Relaxed surfaces of CrTa7Sb8Fe8 (F-43m)

Miller indices refer to the conventional cell with roughly a = 11.8 Å. A slab's termination, or an adsorbate's site, needn't be the most stable one. Unless it was free, the lattice is the bulk crystal's, which may come from another functional.

A (111) slab (2 Cr, 16 Fe, 16 Sb and 14 Ta atoms, net moment 4.6 μB), relaxed in r2SCAN with the first 24 atoms held:
48
Lattice="8.3613 0 0 -4.1806 7.2411 0 0 0 26.8534" pbc="T T F"
Sb 0 0 10.87
Sb -2.083 3.625 10.876
Sb 2.083 3.625 10.876
Sb 0 7.232 10.876
Fe 0 2.414 11.723
Fe 4.181 2.414 11.726
Fe -2.09 6.034 11.723
Fe 2.09 6.034 11.723
Ta 2.09 1.207 12.576
Ta 6.271 1.207 12.576
Cr 0 4.827 12.576
Ta 4.181 4.827 12.576
Sb 0 2.422 14.277
Sb 4.181 2.414 14.283
Sb -2.083 6.03 14.277
Sb 2.083 6.03 14.277
Fe 2.093 1.208 15.135
Fe 6.268 1.208 15.135
Fe 0 4.827 15.136
Fe 4.181 4.824 15.135
Ta 0 0 15.99
Ta 4.181 0 15.99
Ta -2.09 3.62 15.99
Ta 2.09 3.62 15.99
Sb 2.088 1.205 7.431
Sb 6.273 1.205 7.431
Sb 0 4.827 7.402
Sb 4.181 4.83 7.431
Fe 0 0 8.254
Fe 4.181 0.007 8.306
Fe 2.096 3.617 8.306
Fe 6.265 3.617 8.306
Ta 0 2.449 9.154
Ta 4.181 2.414 9.169
Ta -2.059 6.016 9.154
Ta 2.059 6.016 9.154
Sb 2.08 1.201 17.728
Sb 6.281 1.201 17.728
Sb 0 4.827 17.711
Sb 4.181 4.839 17.728
Fe 0 0 18.556
Fe -2.073 3.63 18.609
Fe 2.073 3.63 18.609
Fe 0 7.221 18.609
Cr 4.181 2.414 19.294
Ta 0 2.426 19.355
Ta -2.08 6.028 19.355
Ta 2.08 6.028 19.355

A (111) slab (2 Cr, 16 Fe, 16 Sb and 14 Ta atoms, net moment 0.1 μB), relaxed in r2SCAN with the first 24 atoms held:
48
Lattice="8.3613 0 0 -4.1806 7.2411 0 0 0 26.8472" pbc="T T F"
Sb 2.083 1.202 10.857
Sb 6.279 1.202 10.857
Sb 0 4.827 10.863
Sb 4.181 4.836 10.857
Fe 0 0 11.716
Fe -2.088 3.622 11.716
Fe 2.088 3.622 11.716
Fe 0 7.238 11.716
Ta 0 2.414 12.57
Ta 4.181 2.414 12.57
Ta -2.09 6.034 12.57
Ta 2.09 6.034 12.57
Sb 0 0 14.277
Sb -2.083 3.625 14.283
Sb 2.083 3.625 14.283
Sb 0 7.232 14.283
Fe 0 2.414 15.131
Fe 4.181 2.414 15.133
Fe -2.09 6.034 15.131
Fe 2.09 6.034 15.131
Ta 2.09 1.207 15.984
Ta 6.271 1.207 15.984
Cr 0 4.827 15.984
Ta 4.181 4.827 15.984
Sb 4.181 2.414 7.368
Sb 0 2.461 7.41
Sb -2.05 6.011 7.41
Sb 2.05 6.011 7.41
Fe 2.047 1.182 8.281
Fe 6.314 1.182 8.281
Fe 0 4.827 8.278
Fe 4.181 4.877 8.281
Cr 0 0 9.047
Ta 4.181 0.035 9.15
Ta 2.121 3.603 9.15
Ta 6.24 3.603 9.15
Sb 0 2.438 17.696
Sb 4.181 2.414 17.702
Sb -2.069 6.022 17.696
Sb 2.069 6.022 17.696
Fe 2.092 1.208 18.584
Fe 6.27 1.208 18.584
Fe 4.181 4.826 18.584
Fe 0 4.827 18.654
Ta 0 0 19.341
Ta 4.181 0.016 19.382
Ta 2.104 3.613 19.382
Ta 6.257 3.613 19.382

A (110) slab (3 Cr, 24 Fe, 24 Sb and 21 Ta atoms, net moment 3 μB), relaxed in r2SCAN with the first 24 atoms held:
72
Lattice="8.3613 0 0 0 11.8246 0 0 0 25.3592" pbc="T T F"
Ta 0 0 11.631
Ta 4.181 0 11.631
Fe 2.088 1.48 11.631
Fe 6.274 1.48 11.631
Sb 0 2.956 11.631
Sb 4.181 2.967 11.631
Ta 0 5.912 11.631
Cr 4.181 5.912 11.631
Fe 2.091 7.39 11.631
Fe 6.27 7.39 11.631
Sb 0 8.868 11.631
Sb 4.181 8.858 11.631
Sb 2.083 0 13.729
Sb 6.279 0 13.729
Ta 2.09 2.956 13.721
Ta 6.271 2.956 13.721
Fe 0 4.432 13.718
Fe 4.181 4.435 13.72
Sb 2.098 5.912 13.713
Sb 6.263 5.912 13.713
Ta 2.09 8.868 13.721
Ta 6.271 8.868 13.721
Fe 0 10.347 13.722
Fe 4.181 10.345 13.724
Sb 4.181 3.053 7.243
Sb 0 3.087 7.258
Sb 0 8.93 7.35
Sb 4.181 8.96 7.274
Cr 0 0.092 7.537
Fe 2.092 1.429 7.457
Fe 6.269 1.429 7.457
Ta 4.181 5.928 7.546
Fe 2.094 7.34 7.503
Fe 6.267 7.34 7.503
Ta 4.181 0.003 7.586
Ta 0 5.927 7.58
Ta 2.1 2.938 9.489
Ta 6.261 2.938 9.489
Fe 4.181 4.428 9.521
Fe 0 4.451 9.539
Ta 2.1 8.839 9.49
Ta 6.261 8.839 9.49
Fe 4.181 10.39 9.534
Sb 2.115 5.884 9.597
Sb 6.246 5.884 9.597
Fe 0 10.312 9.554
Sb 2.057 11.787 9.573
Sb 6.304 11.787 9.573
Fe 2.09 1.49 15.849
Fe 6.271 1.49 15.849
Sb 0 2.922 15.76
Sb 4.181 2.92 15.772
Fe 2.089 7.404 15.832
Fe 6.272 7.404 15.832
Sb 4.181 8.818 15.76
Sb 0 8.854 15.762
Ta 4.181 11.77 15.848
Cr 0 0.063 15.943
Ta 0 5.879 15.861
Ta 4.181 5.872 15.86
Ta 2.093 2.93 17.812
Ta 6.268 2.93 17.812
Ta 2.092 8.84 17.793
Ta 6.269 8.84 17.793
Fe 4.181 10.222 17.846
Fe 0 10.387 17.831
Fe 0 4.34 17.87
Fe 4.181 4.379 17.888
Sb 2.163 0.053 18.099
Sb 6.198 0.053 18.099
Sb 2.075 5.985 18.083
Sb 6.286 5.985 18.083

A (331) slab (4 Cr, 32 Fe, 32 Sb and 28 Ta atoms, net moment 4.6 μB), relaxed in r2SCAN with the first 36 atoms held:
96
Lattice="8.3613 0 0 4.1806 18.223 0 0 0 26.4318" pbc="T T F"
Sb 2.083 0.478 11.514
Sb 6.279 0.478 11.514
Sb 4.181 9.581 11.524
Sb 8.361 9.591 11.522
Fe 2.091 8.152 11.861
Fe 6.27 8.152 11.861
Fe 4.181 17.264 11.86
Fe 8.361 17.262 11.859
Cr 4.181 6.714 12.2
Ta 8.361 6.714 12.2
Ta 6.271 15.825 12.2
Ta 10.452 15.825 12.2
Sb 4.181 3.847 12.876
Sb 8.361 3.836 12.878
Sb 6.279 12.95 12.885
Sb 10.444 12.95 12.885
Fe 2.088 2.4 13.217
Fe 6.274 2.4 13.217
Fe 4.181 11.508 13.22
Fe 8.361 11.51 13.218
Ta 4.181 0.959 13.556
Ta 8.361 0.959 13.556
Ta 6.271 10.071 13.556
Ta 10.452 10.071 13.556
Sb 2.098 7.192 14.227
Sb 6.263 7.192 14.227
Sb 4.181 16.305 14.234
Sb 8.361 16.294 14.237
Fe 4.181 5.755 14.573
Fe 8.361 5.752 14.571
Fe 6.272 14.866 14.574
Fe 10.451 14.866 14.574
Ta 2.09 4.316 14.912
Ta 6.271 4.316 14.912
Ta 4.181 13.427 14.913
Cr 8.361 13.427 14.913
Sb 4.181 8.502 7.439
Sb 8.361 8.488 7.47
Fe 2.096 7.036 7.824
Fe 6.265 7.036 7.824
Ta 4.181 5.611 8.261
Ta 8.361 5.616 8.289
Sb 4.181 2.813 8.555
Sb 8.361 2.835 8.607
Sb 6.274 11.97 8.797
Sb 10.449 11.97 8.797
Fe 2.105 1.359 9.144
Fe 6.257 1.359 9.144
Fe 4.181 10.502 9.131
Fe 8.361 10.521 9.078
Cr 8.361 0.038 9.507
Ta 2.121 9.058 9.481
Ta 6.24 9.058 9.481
Ta 8.361 18.187 9.589
Sb 8.361 15.397 10.002
Sb 4.181 15.412 10.096
Sb 2.116 6.2 10.233
Sb 6.246 6.2 10.233
Fe 4.181 4.755 10.479
Fe 8.361 4.793 10.5
Fe 6.263 13.915 10.508
Fe 10.46 13.915 10.508
Ta 2.107 3.315 10.808
Ta 6.255 3.315 10.808
Ta 4.181 12.508 10.808
Ta 8.361 12.542 10.822
Sb 4.181 10.516 15.543
Sb 8.361 10.526 15.546
Sb 2.093 1.383 15.613
Sb 6.268 1.383 15.613
Fe 6.269 9.138 15.927
Fe 10.454 9.138 15.927
Fe 8.361 18.21 15.93
Fe 4.181 18.171 15.993
Ta 6.29 16.713 16.235
Ta 10.432 16.713 16.235
Ta 4.181 7.675 16.305
Ta 8.361 7.675 16.292
Sb 4.181 4.771 16.914
Sb 8.361 4.769 16.938
Sb 6.201 13.989 17.107
Sb 10.521 13.989 17.107
Fe 4.181 12.349 17.247
Fe 8.361 12.492 17.191
Fe 2.12 3.332 17.312
Fe 6.242 3.332 17.312
Cr 8.361 1.951 17.522
Ta 6.266 11 17.516
Ta 10.457 11 17.516
Ta 4.181 1.914 17.56
Sb 2.069 8.287 18.449
Sb 6.292 8.287 18.449
Fe 8.361 6.623 18.636
Fe 4.181 6.676 18.616
Ta 2.119 5.26 18.883
Ta 6.243 5.26 18.883

A (100) slab (2 Cr, 16 Fe, 16 Sb and 14 Ta atoms, net moment 4.1 μB), relaxed in r2SCAN with the first 20 atoms held:
48
Lattice="8.3613 0 0 0 8.3613 0 0 0 26.7269" pbc="T T F"
Cr 0 0 11.885
Ta 4.181 0 11.885
Sb 2.083 2.083 11.885
Sb 6.279 2.083 11.885
Ta 0 4.181 11.885
Ta 4.181 4.181 11.885
Sb 2.083 6.279 11.885
Sb 6.279 6.279 11.885
Fe 0 2.09 13.362
Fe 4.181 2.088 13.365
Fe 0 6.272 13.362
Fe 4.181 6.274 13.365
Sb 0 0 14.83
Sb 4.181 0 14.841
Ta 2.09 2.09 14.841
Ta 6.271 2.09 14.841
Sb 0 4.181 14.841
Ta 2.09 6.271 14.841
Ta 6.271 6.271 14.841
Sb 4.181 4.181 14.852
Fe 4.181 2.108 7.645
Fe 0 6.237 7.657
Sb 0 0.097 8.809
Sb 0 4.024 8.833
Sb 4.181 4.305 8.841
Sb 4.181 8.224 8.799
Ta 2.144 2.05 8.983
Ta 6.218 2.05 8.983
Ta 2.034 6.25 8.98
Ta 6.327 6.25 8.98
Fe 2.086 0.008 10.4
Fe 6.276 0.008 10.4
Fe 2.093 4.174 10.415
Fe 6.268 4.174 10.415
Fe 2.088 0.005 16.299
Fe 6.273 0.005 16.299
Fe 2.04 4.168 16.313
Fe 6.321 4.168 16.313
Ta 0 0.126 17.71
Ta 0 4.058 17.725
Cr 4.181 4.337 17.699
Ta 4.181 8.301 17.717
Sb 2.266 2.1 17.919
Sb 6.096 2.1 17.919
Sb 1.926 6.29 17.897
Sb 6.435 6.29 17.897
Fe 0 2.064 19.106
Fe 4.181 6.312 19.071
